Relaxed point defects in TaGeAs (Pnma)

Each is one defect in a periodic cell, named by the atoms that it adds and removes. Nearby atoms may have rearranged, and its site needn't be the most stable one. Unless it was free, the lattice is the bulk crystal's, which may come from another functional.

One interstitial H atom (As16Ge16HTa16), relaxed in r2SCAN with the lattice free:
49
Lattice="6.6112 7.1233 0.0153 -6.6112 7.1233 -0.0153 -6.5913 0 8.6925" pbc="T T T"
H 4.029 4.437 0.013
Ge 0.821 4.437 0.35
Ge -5.807 7.986 0.342
Ge 0.804 8.011 0.358
Ge 0.827 11.56 0.363
As -3.808 6.218 1.193
As 2.81 6.218 1.224
As -3.801 9.779 1.209
As 2.803 9.779 1.208
Ta -1.72 0.863 1.445
Ta -1.709 4.437 1.43
Ta -1.72 8.011 1.445
Ta -1.641 11.56 1.568
Ta -5.004 4.437 2.899
Ta 1.606 4.437 2.914
Ta -5.019 8.007 2.89
Ta 1.592 7.99 2.905
As -0.493 2.659 3.136
As -0.493 6.215 3.136
As -7.093 6.241 3.166
As -0.481 9.756 3.182
Ge -2.484 0.87 3.989
Ge -2.471 4.437 3.966
Ge -2.484 8.003 3.989
Ge -2.488 11.56 4.033
Ge -4.098 2.65 4.676
Ge -4.098 6.223 4.676
Ge -4.092 9.781 4.705
Ge -4.092 13.339 4.705
As -6.11 4.437 5.515
As -6.065 8.008 5.536
As -6.073 11.56 5.54
As 0.546 7.989 5.551
Ta -8.171 6.227 5.786
Ta -1.546 6.229 5.775
Ta -8.158 9.768 5.76
Ta -1.56 9.77 5.802
As -2.957 4.437 7.095
Ta -4.893 2.645 7.216
Ta -4.893 6.228 7.216
Ta -4.849 9.776 7.249
Ta -4.849 13.344 7.249
As -9.376 4.437 7.483
As -9.38 7.997 7.481
As -2.769 8 7.496
Ge -7.391 2.654 8.334
Ge -7.391 6.22 8.334
Ge -0.776 6.195 8.349
Ge -7.388 9.802 8.334
